Relaxed structures from a DFT study of these cases:
- tricarbonyl(trimethylenemethane)ruthenium adsorbed on a full inhibitor layer of pivalic acid (bound by tBuCOOH → C5H9O2* + ½ H2; 3.4 per nm²) on bare Cu(111)
- the reaction Ru(tmm)(CO)3 → Ru(tmm)(CO)2* + CO* (Ru(tmm)(CO)3 = tricarbonyl(trimethylenemethane)ruthenium) at a full inhibitor layer of pivalic acid (bound by tBuCOOH → C5H9O2* + ½ H2; 3.4 per nm²) on bare Cu(111)
- the reaction [C5H9O2]* + Ru(tmm)(CO)3 → [C5H9O2]Ru(tmm)(CO)2* + CO (Ru(tmm)(CO)3 = tricarbonyl(trimethylenemethane)ruthenium) at a full inhibitor layer of pivalic acid (bound by tBuCOOH → C5H9O2* + ½ H2; 3.4 per nm²) on bare Cu(111)
- tricarbonyl(trimethylenemethane)ruthenium adsorbed on a full inhibitor layer of pivalic acid (bound by tBuCOOH → C5H9O2* + ½ H2; 3.4 per nm²), less one molecule per cell, on bare Cu(111)
- the reaction Ru(tmm)(CO)3 → Ru(tmm)(CO)2* + CO* (Ru(tmm)(CO)3 = tricarbonyl(trimethylenemethane)ruthenium) at a full inhibitor layer of pivalic acid (bound by tBuCOOH → C5H9O2* + ½ H2; 3.4 per nm²), less one molecule per cell, on bare Cu(111)

They can include metastable forms and reference structures, such as a clean host or a free molecule. Learned potentials proposed many of the starting structures, and made any amorphous part.

A slab (C32Cu108H51O13Ru), relaxed in r2SCAN+rVV10 with the first 54 atoms held:
205
Lattice="13.0813 0 0 -6.5407 11.3288 0 0 0 30" pbc="T T F"
Cu 2.907 0 6
Cu 7.267 0 6
Cu 11.628 0 6
Cu 0.727 1.259 6
Cu 5.087 1.259 6
Cu 9.448 1.259 6
Cu -1.454 2.518 6
Cu 2.907 2.518 6
Cu 7.267 2.518 6
Cu 0.727 3.776 6
Cu 5.087 3.776 6
Cu 9.448 3.776 6
Cu -1.454 5.035 6
Cu 2.907 5.035 6
Cu 7.267 5.035 6
Cu -3.634 6.294 6
Cu 0.727 6.294 6
Cu 5.087 6.294 6
Cu -1.454 7.553 6
Cu 2.907 7.553 6
Cu 7.267 7.553 6
Cu -3.634 8.811 6
Cu 0.727 8.811 6
Cu 5.087 8.811 6
Cu -5.814 10.07 6
Cu -1.453 10.07 6
Cu 2.907 10.07 6
Cu 1.454 0 8.056
Cu 5.814 0 8.056
Cu 10.174 0 8.056
Cu -0.727 1.259 8.056
Cu 3.634 1.259 8.056
Cu 7.994 1.259 8.056
Cu 1.454 2.518 8.056
Cu 5.814 2.518 8.056
Cu 10.174 2.518 8.056
Cu -0.727 3.776 8.056
Cu 3.634 3.776 8.056
Cu 7.994 3.776 8.056
Cu -2.907 5.035 8.056
Cu 1.454 5.035 8.056
Cu 5.814 5.035 8.056
Cu -0.727 6.294 8.056
Cu 3.634 6.294 8.056
Cu 7.994 6.294 8.056
Cu -2.907 7.553 8.056
Cu 1.454 7.553 8.056
Cu 5.814 7.553 8.056
Cu -5.087 8.811 8.056
Cu -0.727 8.811 8.056
Cu 3.634 8.811 8.056
Cu -2.907 10.07 8.056
Cu 1.454 10.07 8.056
Cu 5.814 10.07 8.056
Cu -0.002 0.004 10.098
Cu 2.167 1.253 10.109
Cu 6.537 1.255 10.096
Cu 10.909 1.279 10.121
Cu 4.341 2.52 10.135
Cu 8.693 2.502 10.112
Cu 2.166 3.737 10.132
Cu 6.527 3.745 10.128
Cu 10.899 3.749 10.092
Cu -0.001 5.001 10.086
Cu 4.387 5.015 10.144
Cu 8.712 5.021 10.074
Cu -2.188 6.287 10.067
Cu 2.178 6.267 10.077
Cu 6.523 6.296 10.132
Cu -0.004 7.547 10.1
Cu 4.354 7.523 10.082
Cu 8.689 7.54 10.113
Cu -2.176 8.817 10.113
Cu 2.151 8.797 10.107
Cu 6.538 8.784 10.092
Cu -0.019 10.037 10.13
Cu -4.369 10.055 10.077
Cu 4.35 10.063 10.059
Cu -2.17 11.304 10.108
Cu 2.172 11.316 10.073
Cu -0.009 2.504 10.166
Cu 5.047 8.841 12.037
Cu 5.097 1.213 12.085
Cu 9.446 1.212 12.107
Cu 9.417 3.775 12.09
Cu 2.899 5.031 12.085
Cu 7.297 5.035 12.079
Cu -1.497 5.054 12.055
Cu 0.72 6.27 12.081
Cu 9.446 6.279 12.107
Cu -1.48 7.517 12.098
Cu 2.892 7.527 12.087
Cu -3.626 8.793 12.109
Cu 7.265 10.041 12.083
Cu 2.898 10.057 12.1
Cu -3.633 11.265 12.071
Cu 0.75 11.293 12.075
Cu 5.049 11.301 12.099
Cu 0.685 1.199 12.176
Cu 7.287 2.449 12.212
Cu 2.909 2.476 12.192
Cu 0.725 3.785 12.181
Cu 5.099 3.759 12.223
Cu 5.079 6.298 12.201
Cu 7.293 7.548 12.242
Cu 0.729 8.75 12.211
Cu 11.57 2.514 12.258
Cu -1.458 10.041 12.282
O 0.842 1.121 14.121
O 2.873 2.073 14.109
O -1.558 3.263 14.13
O 0.506 4.136 14.108
O 4.894 6.921 14.08
O 7.182 2.458 14.185
O 5.444 3.873 14.16
O 6.896 7.921 14.162
O 0.652 8.76 14.176
O -1.062 10.201 14.248
C 5.746 7.672 14.637
C 1.915 1.484 14.684
C 6.437 3.334 14.721
C -0.619 3.94 14.65
H 4.406 9.958 14.653
C -0.089 9.594 14.778
H -2.5 5.778 14.886
H -0.924 6.601 14.867
H 8.735 4.474 15.084
H 7.507 5.753 15.095
H 6.093 10.298 15.054
H 8.021 0.293 15.435
C 5.163 9.884 15.443
C -1.605 5.995 15.474
H -4.819 10.332 15.493
H -3.105 10.775 15.451
H 2.392 10.107 15.558
C 7.943 4.938 15.676
H 3.237 7.942 15.679
C -0.911 4.699 15.946
C 5.334 8.424 15.901
H 1.036 5.658 16.038
C 1.64 10.725 16.041
C -4.037 10.894 16.007
C 2.109 1.048 16.132
C 6.887 3.89 16.074
H 4.126 1.836 16.209
H 5.234 5.276 16.172
C 0.328 9.939 16.21
H 5.613 0.366 16.332
H 10.332 3.611 16.32
H -1.905 6.583 16.344
H 4.825 10.496 16.283
H -0.012 0.675 16.42
H 8.369 2.34 16.422
C 4.008 7.913 16.449
H 1.249 7.99 16.503
H 7.399 8.628 16.547
H 8.398 5.36 16.576
C 0.376 5.074 16.679
C 3.211 1.86 16.799
C 5.739 4.559 16.816
H 4.085 6.887 16.809
C 0.813 1.169 16.927
C 7.544 2.824 16.943
H 2.909 2.905 16.891
C -1.853 3.912 16.855
C -0.701 10.804 16.914
H 0.924 4.19 17.006
C 6.434 8.337 16.959
C 0.565 8.662 17.013
H -3.912 10.473 17.008
H 2.013 11.035 17.021
H 0.549 2.215 17.07
H 5.004 3.825 17.146
H -1.633 10.262 17.071
H 6.826 2.058 17.238
H -1.374 3.011 17.241
H -0.374 8.131 17.181
H 3.693 8.544 17.283
H 6.513 7.322 17.351
H 0.13 5.666 17.564
H -2.142 4.534 17.706
H 6.122 5.072 17.703
H -2.999 8.506 17.74
H 3.415 1.468 17.799
H 9.019 7.015 17.812
H 6.195 9.003 17.792
H 0.947 0.72 17.914
H 7.933 3.29 17.852
H -0.316 11.111 17.89
H 0.988 8.915 17.989
C -3.346 7.654 18.312
C -2.485 7.091 19.305
H -1.305 8.901 19.49
H 9.293 5.39 19.643
C -1.687 8.037 20.02
O -4.166 11.148 20.024
C -3.08 6.066 20.106
C -4.087 10.019 20.195
O 6.242 7.341 20.285
C 7.338 7.663 20.343
Ru -3.89 8.133 20.43
H -2.526 5.672 20.949
H -1.099 7.695 20.862
C -3.763 8.146 22.339
O -3.652 8.133 23.477

A slab (C32Cu108H51O13Ru), relaxed in r2SCAN+rVV10 with the first 54 atoms held:
205
Lattice="13.0813 0 0 -6.5407 11.3288 0 0 0 30" pbc="T T F"
Cu 2.907 0 6
Cu 7.267 0 6
Cu 11.628 0 6
Cu 0.727 1.259 6
Cu 5.087 1.259 6
Cu 9.448 1.259 6
Cu -1.454 2.518 6
Cu 2.907 2.518 6
Cu 7.267 2.518 6
Cu 0.727 3.776 6
Cu 5.087 3.776 6
Cu 9.448 3.776 6
Cu -1.454 5.035 6
Cu 2.907 5.035 6
Cu 7.267 5.035 6
Cu -3.634 6.294 6
Cu 0.727 6.294 6
Cu 5.087 6.294 6
Cu -1.454 7.553 6
Cu 2.907 7.553 6
Cu 7.267 7.553 6
Cu -3.634 8.811 6
Cu 0.727 8.811 6
Cu 5.087 8.811 6
Cu -5.814 10.07 6
Cu -1.453 10.07 6
Cu 2.907 10.07 6
Cu 1.454 0 8.056
Cu 5.814 0 8.056
Cu 10.174 0 8.056
Cu -0.727 1.259 8.056
Cu 3.634 1.259 8.056
Cu 7.994 1.259 8.056
Cu 1.454 2.518 8.056
Cu 5.814 2.518 8.056
Cu 10.174 2.518 8.056
Cu -0.727 3.776 8.056
Cu 3.634 3.776 8.056
Cu 7.994 3.776 8.056
Cu -2.907 5.035 8.056
Cu 1.454 5.035 8.056
Cu 5.814 5.035 8.056
Cu -0.727 6.294 8.056
Cu 3.634 6.294 8.056
Cu 7.994 6.294 8.056
Cu -2.907 7.553 8.056
Cu 1.454 7.553 8.056
Cu 5.814 7.553 8.056
Cu -5.087 8.811 8.056
Cu -0.727 8.811 8.056
Cu 3.634 8.811 8.056
Cu -2.907 10.07 8.056
Cu 1.454 10.07 8.056
Cu 5.814 10.07 8.056
Cu -0.002 0.004 10.101
Cu 2.167 1.252 10.11
Cu 6.536 1.254 10.097
Cu 10.908 1.278 10.117
Cu 4.342 2.519 10.135
Cu 8.691 2.499 10.108
Cu 2.169 3.739 10.128
Cu 6.526 3.745 10.127
Cu 10.894 3.753 10.088
Cu -0.008 4.999 10.095
Cu 4.389 5.015 10.146
Cu 8.71 5.022 10.074
Cu -2.185 6.277 10.078
Cu 2.176 6.266 10.076
Cu 6.521 6.298 10.13
Cu -0.004 7.547 10.1
Cu 4.353 7.523 10.083
Cu 8.689 7.541 10.11
Cu -2.176 8.814 10.112
Cu 2.15 8.796 10.107
Cu 6.537 8.786 10.092
Cu -0.021 10.036 10.131
Cu -4.37 10.055 10.078
Cu 4.349 10.063 10.058
Cu -2.172 11.302 10.108
Cu 2.17 11.315 10.072
Cu -0.005 2.504 10.161
Cu 5.043 8.844 12.036
Cu 5.096 1.211 12.085
Cu 9.446 1.213 12.107
Cu 9.397 3.77 12.081
Cu -1.511 5.041 12.088
Cu 2.903 5.036 12.085
Cu 7.289 5.04 12.078
Cu 0.719 6.27 12.079
Cu 9.437 6.282 12.102
Cu -1.481 7.512 12.1
Cu 2.89 7.527 12.086
Cu -3.626 8.793 12.107
Cu 7.263 10.044 12.085
Cu 2.897 10.057 12.099
Cu -3.636 11.265 12.073
Cu 0.749 11.294 12.074
Cu 5.047 11.305 12.101
Cu 0.682 1.202 12.185
Cu 7.279 2.447 12.213
Cu 2.913 2.474 12.187
Cu 11.573 2.511 12.227
Cu 0.745 3.781 12.177
Cu 5.099 3.76 12.226
Cu 5.078 6.303 12.206
Cu 7.291 7.553 12.236
Cu 0.727 8.749 12.215
Cu -1.46 10.039 12.282
O -1.585 3.577 13.983
O 0.821 1.168 14.137
O 2.869 2.084 14.104
O 0.574 4.142 14.127
O 4.917 6.935 14.087
O 7.205 2.489 14.185
O 5.459 3.893 14.163
O 6.904 7.965 14.151
O 0.677 8.8 14.183
O -1.055 10.221 14.245
C -0.591 4.1 14.597
C 5.76 7.705 14.633
H 4.431 10.001 14.644
C 1.904 1.518 14.691
C 6.459 3.364 14.721
C -0.07 9.634 14.776
H -2.497 5.93 14.914
H -0.923 6.756 14.871
H 8.748 4.537 15.054
H 7.501 5.796 15.064
H 6.116 10.336 15.058
H 8.032 0.358 15.395
C 5.182 9.922 15.439
C -1.586 6.135 15.482
H 2.412 10.177 15.532
H -4.818 10.371 15.516
H -3.106 10.82 15.454
C 7.954 4.994 15.65
H 3.244 7.998 15.661
C -0.882 4.83 15.905
C 5.344 8.461 15.894
H 1.063 5.79 16.018
C 1.659 10.799 16.012
C -4.033 10.939 16.019
C 2.11 1.093 16.14
C 6.917 3.934 16.066
H 4.127 1.882 16.193
H 10.369 3.719 16.25
H 5.25 5.303 16.182
C 0.352 10.009 16.2
H 5.633 0.435 16.299
H 4.84 10.532 16.279
H -0.012 0.739 16.447
H 8.421 2.403 16.404
H -1.86 6.702 16.374
C 4.013 7.954 16.433
H 8.41 5.433 16.542
H 1.286 8.072 16.527
H 7.408 8.648 16.55
C 0.411 5.176 16.639
C 3.219 1.911 16.791
C -1.816 4.006 16.792
C 5.769 4.589 16.82
H 4.08 6.924 16.782
C 7.598 2.88 16.933
H 2.917 2.957 16.877
H 0.966 4.279 16.915
C -0.68 10.881 16.892
C 0.825 1.215 16.952
C 6.438 8.369 16.958
C 0.601 8.75 17.027
H -3.897 10.523 17.021
H 2.037 11.123 16.985
H 0.576 2.263 17.119
H -1.329 3.096 17.146
H -1.611 10.338 17.056
H 6.893 2.108 17.242
H 5.044 3.848 17.156
H -0.334 8.216 17.21
H 3.7 8.58 17.273
H 6.505 7.355 17.357
H 0.174 5.726 17.553
H -2.106 4.598 17.664
H 6.155 5.105 17.703
H 3.431 1.527 17.792
H 7.994 3.358 17.833
H -4.067 7.11 17.82
H -2.952 8.565 17.75
H 6.202 9.041 17.786
H 0.965 0.747 17.929
H -0.296 11.2 17.865
H 1.027 9.025 17.996
C -3.326 7.722 18.318
C -2.478 7.123 19.303
H -1.235 8.891 19.49
H 9.244 5.467 19.642
C -1.643 8.037 20.017
O -4.016 11.231 20.039
C -3.103 6.116 20.103
C -3.977 10.1 20.213
O 6.264 7.53 20.315
C 7.373 7.806 20.367
Ru -3.839 8.208 20.442
H -2.557 5.699 20.94
H -1.063 7.67 20.855
C -3.702 8.211 22.35
O -3.585 8.193 23.487

A slab (C25Cu108H45O10), relaxed in r2SCAN+rVV10 with the first 54 atoms held:
188
Lattice="13.0813 0 0 -6.5407 11.3288 0 0 0 25" pbc="T T F"
Cu 2.907 0 6
Cu 7.267 0 6
Cu 11.628 0 6
Cu 0.727 1.259 6
Cu 5.087 1.259 6
Cu 9.448 1.259 6
Cu -1.454 2.518 6
Cu 2.907 2.518 6
Cu 7.267 2.518 6
Cu 0.727 3.776 6
Cu 5.087 3.776 6
Cu 9.448 3.776 6
Cu -1.454 5.035 6
Cu 2.907 5.035 6
Cu 7.267 5.035 6
Cu -3.634 6.294 6
Cu 0.727 6.294 6
Cu 5.087 6.294 6
Cu -1.454 7.553 6
Cu 2.907 7.553 6
Cu 7.267 7.553 6
Cu -3.634 8.811 6
Cu 0.727 8.811 6
Cu 5.087 8.811 6
Cu -5.814 10.07 6
Cu -1.453 10.07 6
Cu 2.907 10.07 6
Cu 1.454 0 8.056
Cu 5.814 0 8.056
Cu 10.174 0 8.056
Cu -0.727 1.259 8.056
Cu 3.634 1.259 8.056
Cu 7.994 1.259 8.056
Cu 1.454 2.518 8.056
Cu 5.814 2.518 8.056
Cu 10.174 2.518 8.056
Cu -0.727 3.776 8.056
Cu 3.634 3.776 8.056
Cu 7.994 3.776 8.056
Cu -2.907 5.035 8.056
Cu 1.454 5.035 8.056
Cu 5.814 5.035 8.056
Cu -0.727 6.294 8.056
Cu 3.634 6.294 8.056
Cu 7.994 6.294 8.056
Cu -2.907 7.553 8.056
Cu 1.454 7.553 8.056
Cu 5.814 7.553 8.056
Cu -5.087 8.811 8.056
Cu -0.727 8.811 8.056
Cu 3.634 8.811 8.056
Cu -2.907 10.07 8.056
Cu 1.454 10.07 8.056
Cu 5.814 10.07 8.056
Cu 2.169 1.235 10.12
Cu 6.535 1.23 10.08
Cu 10.891 1.234 10.07
Cu 0.004 2.487 10.101
Cu 4.357 2.507 10.064
Cu 8.726 2.514 10.096
Cu 2.168 3.765 10.069
Cu 6.542 3.784 10.082
Cu 10.894 3.772 10.126
Cu -0.03 5.019 10.083
Cu 4.354 5.031 10.073
Cu 8.727 5.008 10.124
Cu 2.166 6.276 10.071
Cu 6.543 6.307 10.116
Cu -0.019 7.548 10.144
Cu 8.709 7.521 10.123
Cu 4.359 7.556 10.103
Cu -2.173 8.778 10.111
Cu 2.155 8.789 10.098
Cu 6.525 8.806 10.116
Cu 0.001 10.044 10.116
Cu 4.36 10.033 10.105
Cu -4.366 10.065 10.116
Cu -6.531 11.321 10.137
Cu -2.202 11.308 10.11
Cu 2.147 11.308 10.097
Cu -2.2 6.276 10.162
Cu 9.442 1.193 12.092
Cu 5.063 1.296 12.076
Cu 11.624 2.438 12.08
Cu 7.24 2.517 12.063
Cu 2.929 2.552 12.059
Cu 0.751 3.747 12.081
Cu 5.074 3.776 12.11
Cu 2.906 5.014 12.12
Cu 7.205 5.036 12.118
Cu 0.758 6.239 12.084
Cu 5.047 6.257 12.11
Cu 2.884 7.482 12.09
Cu -3.609 8.794 12.081
Cu 2.893 10.049 12.079
Cu -1.456 10.06 12.107
Cu 7.257 10.067 12.141
Cu 5.059 11.297 12.11
Cu 7.216 0.032 12.157
Cu 0.704 1.24 12.23
Cu 9.471 3.669 12.184
Cu -1.417 4.967 12.171
Cu 9.411 6.239 12.196
Cu -1.471 7.533 12.22
Cu 7.224 7.574 12.164
Cu 0.741 8.765 12.212
Cu 4.999 8.768 12.229
Cu -3.625 11.309 12.21
O 8.363 5.698 13.924
O 7.396 8.672 13.918
O 2.987 0.443 14.141
O 1.129 1.693 14.134
O -1.156 5.107 14.103
O 1.235 9.105 14.123
O 0.197 11.087 14.096
O 9.2 3.642 14.179
O -1.483 7.325 14.176
O 5.189 8.638 14.245
H 5.901 3.844 14.567
C 8.487 4.596 14.571
C 0.951 10.221 14.642
H 9.813 0.126 14.704
C 2.207 1.29 14.664
C -1.28 6.202 14.72
C 6.361 8.82 14.661
H 3.636 3.52 14.811
H 6.908 2.457 15.014
H 8.56 1.303 15.085
H 12.927 0.079 15.233
H 1.977 3.911 15.273
C 6.509 3.409 15.369
H 6.302 6.091 15.449
C 9.122 0.462 15.485
C 2.897 3.43 15.612
H -4.499 10.11 15.745
H 4.692 1.307 15.761
C 7.607 4.39 15.803
H 3.165 9.103 15.761
H 4.864 10.68 15.755
C 1.657 10.644 15.93
C 2.636 1.957 15.976
C 5.917 10.78 15.992
H 1.007 6.508 16.146
C 6.554 9.383 16.071
H 5.852 3.217 16.218
C 6.943 5.685 16.235
C -1.15 6.178 16.241
H 0.036 7.979 16.221
H 9.72 0.808 16.332
H -1.885 4.136 16.413
H -0.136 4.277 16.378
H -4.587 8.487 16.41
C -5.051 9.472 16.435
C 3.901 1.296 16.509
H 3.276 3.966 16.487
H -3.292 6.441 16.49
H 7.685 6.441 16.488
H -2.372 7.944 16.515
C 2.499 9.521 16.515
H 6.613 0.664 16.557
H 0.57 2.209 16.606
H 8.978 2.922 16.638
C 0.117 6.96 16.593
C -1.046 4.745 16.75
H 3.715 0.252 16.77
C -2.362 6.901 16.83
H 4.846 8.2 16.751
H 1.885 8.715 16.91
C 1.526 1.898 17.025
C 8.404 3.787 16.962
C 0.648 11.161 16.956
H 6.01 11.277 16.959
H 6.327 5.498 17.118
C 5.794 8.574 17.131
H 3.102 9.918 17.335
H -0.048 10.373 17.257
H 1.421 0.89 17.424
H 4.245 1.818 17.406
H 9.089 4.517 17.395
H -4.95 9.87 17.448
H 6.384 7.735 17.489
H 7.711 3.47 17.745
H 0.248 6.982 17.678
H 7.723 0.172 17.847
H -1.017 4.74 17.842
H 1.778 2.566 17.852
H -2.333 6.857 17.921
H 5.587 9.22 17.987

A slab (C32Cu108H51O13Ru), relaxed in r2SCAN+rVV10 with the first 54 atoms held:
205
Lattice="13.0813 0 0 -6.5407 11.3288 0 0 0 30" pbc="T T F"
Cu 2.907 0 6
Cu 7.267 0 6
Cu 11.628 0 6
Cu 0.727 1.259 6
Cu 5.087 1.259 6
Cu 9.448 1.259 6
Cu -1.454 2.518 6
Cu 2.907 2.518 6
Cu 7.267 2.518 6
Cu 0.727 3.776 6
Cu 5.087 3.776 6
Cu 9.448 3.776 6
Cu -1.454 5.035 6
Cu 2.907 5.035 6
Cu 7.267 5.035 6
Cu -3.634 6.294 6
Cu 0.727 6.294 6
Cu 5.087 6.294 6
Cu -1.454 7.553 6
Cu 2.907 7.553 6
Cu 7.267 7.553 6
Cu -3.634 8.811 6
Cu 0.727 8.811 6
Cu 5.087 8.811 6
Cu -5.814 10.07 6
Cu -1.453 10.07 6
Cu 2.907 10.07 6
Cu 1.454 0 8.056
Cu 5.814 0 8.056
Cu 10.174 0 8.056
Cu -0.727 1.259 8.056
Cu 3.634 1.259 8.056
Cu 7.994 1.259 8.056
Cu 1.454 2.518 8.056
Cu 5.814 2.518 8.056
Cu 10.174 2.518 8.056
Cu -0.727 3.776 8.056
Cu 3.634 3.776 8.056
Cu 7.994 3.776 8.056
Cu -2.907 5.035 8.056
Cu 1.454 5.035 8.056
Cu 5.814 5.035 8.056
Cu -0.727 6.294 8.056
Cu 3.634 6.294 8.056
Cu 7.994 6.294 8.056
Cu -2.907 7.553 8.056
Cu 1.454 7.553 8.056
Cu 5.814 7.553 8.056
Cu -5.087 8.811 8.056
Cu -0.727 8.811 8.056
Cu 3.634 8.811 8.056
Cu -2.907 10.07 8.056
Cu 1.454 10.07 8.056
Cu 5.814 10.07 8.056
Cu 10.901 1.234 10.03
Cu 2.182 1.218 10.071
Cu 6.542 1.27 10.105
Cu -0.023 2.48 10.077
Cu 4.36 2.494 10.054
Cu 8.711 2.493 10.105
Cu 10.891 3.747 10.106
Cu 2.18 3.795 10.083
Cu 6.555 3.771 10.142
Cu -0.05 5.012 10.066
Cu 4.363 5.041 10.06
Cu 8.685 5.024 10.111
Cu -2.203 6.285 10.121
Cu 2.161 6.29 10.057
Cu -0.045 7.529 10.109
Cu 4.375 7.564 10.102
Cu 8.682 7.551 10.124
Cu 2.158 8.782 10.082
Cu -0.029 10.047 10.107
Cu 4.376 10.048 10.114
Cu -4.391 10.053 10.118
Cu -2.178 11.286 10.145
Cu 2.18 11.316 10.07
Cu 6.557 6.287 10.203
Cu -2.176 8.796 10.183
Cu 6.555 8.804 10.24
Cu 6.544 11.303 10.171
Cu 2.908 2.479 12.005
Cu 5.057 3.782 12.045
Cu 0.684 6.22 12.044
Cu 5.139 1.234 12.095
Cu 9.445 1.22 12.118
Cu 0.666 3.76 12.053
Cu 9.405 3.779 12.085
Cu -1.512 4.974 12.142
Cu 2.935 5.115 12.133
Cu 5.083 6.299 12.106
Cu 9.344 6.274 12.096
Cu 2.888 7.534 12.081
Cu 0.718 8.74 12.08
Cu -3.678 8.778 12.115
Cu 2.87 10.056 12.059
Cu -3.638 11.277 12.108
Cu 0.746 11.309 12.063
Cu 11.597 0.011 12.164
Cu 0.73 1.316 12.159
Cu 7.301 2.485 12.218
Cu 11.604 2.475 12.153
Cu 5.049 8.848 12.218
Cu -1.529 7.479 12.265
Cu -1.415 10.037 12.318
Cu 7.208 5.002 12.36
Cu 7.236 7.572 12.427
Cu -5.837 10.142 12.367
C 10.814 1.271 13.568
C 3.669 2.483 13.924
C 3.429 6.323 13.878
H 3.132 7.388 13.992
O 0.816 8.648 13.994
O -3.575 11.182 14.023
O 4.714 1.968 14.148
Ru 2.162 3.614 14.085
O -1.619 4.885 14.088
H 4.501 6.271 14.12
O 7.543 2.542 14.18
O -1.616 7.12 14.233
O 4.999 8.89 14.172
H 0.75 6.264 14.272
O -0.827 10.14 14.278
O 6.772 4.629 14.36
O 6.891 7.727 14.441
O -5.717 10.693 14.393
O 10.753 1.284 14.73
C -1.689 5.966 14.742
C 0.157 9.475 14.699
C -4.563 10.999 14.796
C 7.146 3.532 14.867
C 1.269 5.541 14.896
C 2.68 5.541 14.882
C 5.888 8.342 14.897
H 2.518 10.508 14.948
C 0.886 2.683 15.065
H 7.819 0.413 15.207
H 9.071 5.197 15.491
H 4.379 4.444 15.618
O 0.091 2.148 15.702
C 3.304 4.55 15.687
H -3.864 6.93 15.722
C 1.783 10.89 15.663
H 0.751 5.277 15.807
H 2.346 8.322 15.805
H -2.599 9.622 15.828
H 4.284 0.588 15.893
H -4.162 8.843 16.028
H 6.279 1.348 16.134
C 9.5 5.964 16.136
C 0.795 9.772 16.054
H 8.847 1.979 16.223
H -1.889 3.662 16.211
C -2.054 5.844 16.218
H 3.731 7.291 16.163
H 5.283 10.544 16.232
C -4.173 11.019 16.285
H 3.057 1.736 16.436
C 7.138 3.318 16.402
H 5.137 6.272 16.431
C 5.598 8.382 16.414
C -3.517 9.628 16.412
H 3.833 9.617 16.444
H 5.103 2.593 16.537
H -1.559 7.921 16.525
C 1.589 8.574 16.538
H 2.32 11.231 16.548
C 3.444 0.723 16.559
H 2.863 4.29 16.644
H 7.033 5.473 16.649
C 6.112 2.241 16.725
C 4.662 7.208 16.701
H 0.958 7.701 16.677
C 8.515 2.809 16.834
H 9.259 3.588 16.773
C -1.627 4.515 16.831
C 4.866 9.684 16.751
H -0.915 10.898 16.79
H 7.423 7.336 16.92
H -0.548 4.485 16.993
H -6.244 10.891 16.994
H 9.081 5.868 17.137
C -1.524 6.984 17.07
C 6.765 4.572 17.186
C -0.148 10.23 17.156
C 6.821 8.156 17.294
C -5.286 11.282 17.294
H 5.695 4.604 17.387
H -0.501 6.79 17.39
H 7.447 9.027 17.375
H 1.136 1.023 17.452
H 2.077 8.806 17.487
H -3.285 9.415 17.459
H 3.778 0.616 17.595
H -0.636 9.382 17.634
H 6.189 1.984 17.785
H -2.095 4.403 17.812
H 4.433 7.185 17.77
H 4.895 9.861 17.829
H 8.457 2.481 17.876
H 0.428 10.756 17.922
H -2.132 7.084 17.973
H 7.273 4.576 18.153
H 6.481 7.899 18.301
H -5.01 10.842 18.255
